Relaxed structures: Fm-3m LiI(100) on I-42d CuInTe2(001)

9 cells of LiI(100) on 4 of CuInTe2(001), with [01-1] along [100]; the film is strained by −1.9% and −1.9% in the plane and +1.6% along its normal. The learned potential PET-MAD placed the film on the substrate, for up to three pairs of terminations. DFT then relaxed up to 6 Å on each side of the interface, with the rest of the substrate held and the rest of the film rigid, and the same atoms of each slab alone.

The interface (32 Cu, 63 I, 32 In, 63 Li and 64 Te atoms), relaxed in r2SCAN+rVV10:
254
Lattice="12.4177 0 0 0 12.4177 0 0 0 60.48" pbc="T T F"
Te 1.667 4.446 6.665
Te 7.876 4.446 6.665
Te 1.667 10.655 6.665
Te 7.876 10.655 6.665
Cu 0.487 3.672 8.695
Cu 6.696 3.672 8.695
Cu 0.487 9.881 8.695
Cu 6.696 9.881 8.695
In 2.628 5.711 8.784
In 8.836 5.711 8.784
In 2.628 11.92 8.784
In 8.836 11.92 8.784
Te 1.563 1.746 10.101
Te 7.772 1.746 10.101
Te 1.563 7.954 10.101
Te 7.772 7.954 10.101
Te 4.738 4.439 10.153
Te 10.947 4.439 10.153
Te 4.738 10.648 10.153
Te 10.947 10.648 10.153
In 0.004 0.044 11.722
In 6.213 0.044 11.722
Cu 3.119 3.091 11.673
Cu 9.327 3.091 11.673
In 0.004 6.253 11.722
In 6.213 6.253 11.722
Cu 3.119 9.3 11.673
Cu 9.327 9.3 11.673
Te 4.444 1.552 13.248
Te 10.653 1.552 13.248
Te 1.765 4.657 13.248
Te 7.973 4.657 13.248
Te 4.444 7.761 13.248
Te 10.653 7.761 13.248
Te 1.765 10.865 13.248
Te 7.973 10.865 13.248
Cu 3.104 0 14.799
Cu 9.313 0 14.799
In 0 3.104 14.799
In 6.209 3.104 14.799
Cu 3.104 6.209 14.799
Cu 9.313 6.209 14.799
In 0 9.313 14.799
In 6.209 9.313 14.799
Te 1.552 1.34 16.35
Te 7.761 1.34 16.35
Te 4.657 4.869 16.35
Te 10.865 4.869 16.35
Te 1.552 7.549 16.35
Te 7.761 7.549 16.35
Te 4.657 11.078 16.35
Te 10.865 11.078 16.35
Cu 0 0 17.901
Cu 6.209 0 17.901
In 3.104 3.104 17.901
In 9.313 3.104 17.901
Cu 0 6.209 17.901
Cu 6.209 6.209 17.901
In 3.104 9.313 17.901
In 9.313 9.313 17.901
Te 4.869 1.552 19.451
Te 11.078 1.552 19.451
Te 1.34 4.657 19.451
Te 7.549 4.657 19.451
Te 4.869 7.761 19.451
Te 11.078 7.761 19.451
Te 1.34 10.865 19.451
Te 7.549 10.865 19.451
In 3.104 0 21.002
In 9.313 0 21.002
Cu 0 3.104 21.002
Cu 6.209 3.104 21.002
In 3.104 6.209 21.002
In 9.313 6.209 21.002
Cu 0 9.313 21.002
Cu 6.209 9.313 21.002
Te 1.552 1.765 22.553
Te 7.761 1.765 22.553
Te 4.657 4.444 22.553
Te 10.865 4.444 22.553
Te 1.552 7.973 22.553
Te 7.761 7.973 22.553
Te 4.657 10.653 22.553
Te 10.865 10.653 22.553
In 0 0 24.104
In 6.209 0 24.104
Cu 3.104 3.104 24.104
Cu 9.313 3.104 24.104
In 0 6.209 24.104
In 6.209 6.209 24.104
Cu 3.104 9.313 24.104
Cu 9.313 9.313 24.104
Te 4.444 1.552 25.655
Te 10.653 1.552 25.655
Te 1.765 4.657 25.655
Te 7.973 4.657 25.655
Te 4.444 7.761 25.655
Te 10.653 7.761 25.655
Te 1.765 10.865 25.655
Te 7.973 10.865 25.655
In 6.192 3.156 27.187
In 12.402 3.154 27.179
Cu 3.077 6.205 27.227
Cu 9.278 6.212 27.223
In 6.194 9.36 27.196
In 12.407 9.356 27.189
Cu 3.098 12.398 27.223
Cu 9.289 12.411 27.222
Te 1.474 1.331 28.722
Te 7.666 1.328 28.738
Te 4.623 4.856 28.797
Te 10.836 4.86 28.777
Te 1.473 7.552 28.765
Te 7.678 7.553 28.763
Te 4.617 11.049 28.825
Te 10.835 11.06 28.797
Cu 11.923 0.562 30.14
In 3.558 2.603 30.13
In 9.785 2.602 30.089
Cu 5.706 0.541 30.182
Cu 5.74 6.723 30.202
Cu 11.931 6.747 30.181
In 3.555 8.819 30.215
In 9.797 8.821 30.16
Te 10.833 1.41 32.196
Te 4.674 1.463 32.238
Te 10.715 7.445 32.225
Te 4.6 7.502 32.26
I 1.915 5.774 35.536
I 6.076 5.767 35.54
I 1.926 9.925 35.5
I 1.911 1.642 35.582
I 6.075 9.939 35.58
I 10.197 9.939 35.594
I 6.095 1.631 35.722
I 10.204 5.751 35.653
I 10.194 1.637 35.835
Li 3.984 7.863 35.805
Li 12.285 7.871 35.832
Li 3.991 3.719 35.862
Li 8.132 3.712 35.939
Li 12.284 3.707 35.903
Li 8.131 7.862 35.866
Li 3.976 11.98 35.866
Li 8.138 11.97 35.944
Li 12.292 11.972 35.924
Li 1.92 5.786 38.534
Li 1.922 1.646 38.56
Li 6.055 5.788 38.58
Li 10.207 5.781 38.625
Li 1.928 9.913 38.575
Li 6.056 9.921 38.555
Li 10.199 9.921 38.579
Li 6.06 1.637 38.669
Li 10.202 1.642 38.727
I 3.986 3.721 38.71
I 3.99 7.849 38.679
I 8.126 7.848 38.71
I 12.277 7.855 38.697
I 3.98 11.982 38.717
I 12.289 11.972 38.747
I 8.118 3.73 38.767
I 12.288 3.721 38.75
I 8.125 11.969 38.775
I 1.92 1.637 41.745
I 6.059 1.637 41.745
I 10.198 1.637 41.745
Li 3.989 3.707 41.745
Li 8.128 3.707 41.745
Li 12.268 3.707 41.745
I 1.92 5.777 41.745
I 6.059 5.777 41.745
I 10.198 5.777 41.745
Li 3.989 7.846 41.745
Li 8.128 7.846 41.745
Li 12.268 7.846 41.745
I 1.92 9.916 41.745
I 6.059 9.916 41.745
I 10.198 9.916 41.745
Li 3.989 11.985 41.745
Li 8.128 11.985 41.745
Li 12.268 11.985 41.745
Li 1.92 1.637 44.777
Li 6.059 1.637 44.777
Li 10.198 1.637 44.777
I 3.989 3.707 44.777
I 8.128 3.707 44.777
I 12.268 3.707 44.777
Li 1.92 5.777 44.777
Li 6.059 5.777 44.777
Li 10.198 5.777 44.777
I 3.989 7.846 44.777
I 8.128 7.846 44.777
I 12.268 7.846 44.777
Li 1.92 9.916 44.777
Li 6.059 9.916 44.777
Li 10.198 9.916 44.777
I 3.989 11.985 44.777
I 8.128 11.985 44.777
I 12.268 11.985 44.777
I 1.92 1.637 47.809
I 6.059 1.637 47.809
I 10.198 1.637 47.809
Li 3.989 3.707 47.809
Li 8.128 3.707 47.809
Li 12.268 3.707 47.809
I 1.92 5.777 47.809
I 6.059 5.777 47.809
I 10.198 5.777 47.809
Li 3.989 7.846 47.809
Li 8.128 7.846 47.809
Li 12.268 7.846 47.809
I 1.92 9.916 47.809
I 6.059 9.916 47.809
I 10.198 9.916 47.809
Li 3.989 11.985 47.809
Li 8.128 11.985 47.809
Li 12.268 11.985 47.809
I 3.983 3.703 50.76
I 8.122 3.703 50.76
I 12.261 3.703 50.76
I 3.983 7.842 50.76
I 8.122 7.842 50.76
I 12.261 7.842 50.76
I 3.983 11.981 50.76
I 8.122 11.981 50.76
I 12.261 11.981 50.76
Li 1.917 1.639 50.932
Li 6.056 1.639 50.932
Li 10.195 1.639 50.932
Li 1.917 5.778 50.932
Li 6.056 5.778 50.932
Li 10.195 5.778 50.932
Li 1.917 9.917 50.932
Li 6.056 9.917 50.932
Li 10.195 9.917 50.932
Li 3.999 3.708 53.571
Li 8.138 3.708 53.571
Li 12.277 3.708 53.571
Li 3.999 7.847 53.571
Li 8.138 7.847 53.571
Li 12.277 7.847 53.571
Li 3.999 11.986 53.571
Li 8.138 11.986 53.571
Li 12.277 11.986 53.571
I 1.931 1.634 53.866
I 6.07 1.634 53.866
I 10.209 1.634 53.866
I 1.931 5.774 53.866
I 6.07 5.774 53.866
I 10.209 5.774 53.866
I 1.931 9.913 53.866
I 6.07 9.913 53.866
I 10.209 9.913 53.866

The strained slab of Fm-3m LiI(100) alone (63 I and 63 Li atoms), relaxed in r2SCAN+rVV10:
126
Lattice="12.4177 0 0 0 12.4177 0 0 0 32" pbc="T T F"
I 1.923 1.638 6.908
I 6.058 1.639 6.908
I 10.203 1.637 6.906
I 1.921 5.779 6.909
I 6.062 5.775 6.91
I 10.202 5.776 6.911
I 1.925 9.916 6.909
I 6.062 9.916 6.911
I 10.199 9.92 6.907
Li 3.996 3.717 7.211
Li 8.129 3.713 7.21
Li 12.274 3.699 7.212
Li 3.987 7.845 7.21
Li 8.136 7.848 7.209
Li 12.261 7.844 7.212
Li 3.993 11.978 7.212
Li 8.126 11.988 7.212
Li 12.275 11.99 7.213
Li 1.916 1.643 9.847
Li 6.056 1.646 9.839
Li 10.196 1.646 9.84
Li 1.921 5.783 9.845
Li 1.919 9.924 9.847
Li 10.195 9.923 9.844
Li 6.057 5.783 9.857
Li 10.199 5.785 9.856
Li 6.057 9.924 9.852
I 3.989 3.711 10.021
I 8.125 3.712 10.019
I 12.267 3.711 10.02
I 3.987 7.851 10.02
I 8.127 7.851 10.02
I 12.268 7.852 10.019
I 3.988 11.989 10.022
I 8.128 11.99 10.019
I 12.266 11.992 10.019
I 1.917 1.643 12.974
I 6.056 1.643 12.974
I 10.195 1.643 12.974
Li 3.986 3.713 12.974
Li 8.125 3.713 12.974
Li 12.265 3.713 12.974
I 1.917 5.783 12.974
I 6.056 5.783 12.974
I 10.195 5.783 12.974
Li 3.986 7.852 12.974
Li 8.125 7.852 12.974
Li 12.265 7.852 12.974
I 1.917 9.922 12.974
I 6.056 9.922 12.974
I 10.195 9.922 12.974
Li 3.986 11.991 12.974
Li 8.125 11.991 12.974
Li 12.265 11.991 12.974
Li 1.917 1.643 16.006
Li 6.056 1.643 16.006
Li 10.195 1.643 16.006
I 3.986 3.713 16.006
I 8.125 3.713 16.006
I 12.265 3.713 16.006
Li 1.917 5.783 16.006
Li 6.056 5.783 16.006
Li 10.195 5.783 16.006
I 3.986 7.852 16.006
I 8.125 7.852 16.006
I 12.265 7.852 16.006
Li 1.917 9.922 16.006
Li 6.056 9.922 16.006
Li 10.195 9.922 16.006
I 3.986 11.991 16.006
I 8.125 11.991 16.006
I 12.265 11.991 16.006
I 1.917 1.643 19.038
I 6.056 1.643 19.038
I 10.195 1.643 19.038
Li 3.986 3.713 19.038
Li 8.125 3.713 19.038
Li 12.265 3.713 19.038
I 1.917 5.783 19.038
I 6.056 5.783 19.038
I 10.195 5.783 19.038
Li 3.986 7.852 19.038
Li 8.125 7.852 19.038
Li 12.265 7.852 19.038
I 1.917 9.922 19.038
I 6.056 9.922 19.038
I 10.195 9.922 19.038
Li 3.986 11.991 19.038
Li 8.125 11.991 19.038
Li 12.265 11.991 19.038
I 3.98 3.709 21.988
I 8.119 3.709 21.988
I 12.259 3.709 21.988
I 3.98 7.848 21.988
I 8.119 7.848 21.988
I 12.259 7.848 21.988
I 3.98 11.987 21.988
I 8.119 11.987 21.988
I 12.259 11.987 21.988
Li 1.914 1.645 22.16
Li 6.053 1.645 22.16
Li 10.192 1.645 22.16
Li 1.914 5.784 22.16
Li 6.053 5.784 22.16
Li 10.192 5.784 22.16
Li 1.914 9.923 22.16
Li 6.053 9.923 22.16
Li 10.192 9.923 22.16
Li 3.996 3.714 24.799
Li 8.135 3.714 24.799
Li 12.274 3.714 24.799
Li 3.996 7.853 24.799
Li 8.135 7.853 24.799
Li 12.274 7.853 24.799
Li 3.996 11.992 24.799
Li 8.135 11.992 24.799
Li 12.274 11.992 24.799
I 1.928 1.64 25.094
I 6.067 1.64 25.094
I 10.206 1.64 25.094
I 1.928 5.779 25.094
I 6.067 5.779 25.094
I 10.206 5.779 25.094
I 1.928 9.919 25.094
I 6.067 9.919 25.094
I 10.206 9.919 25.094
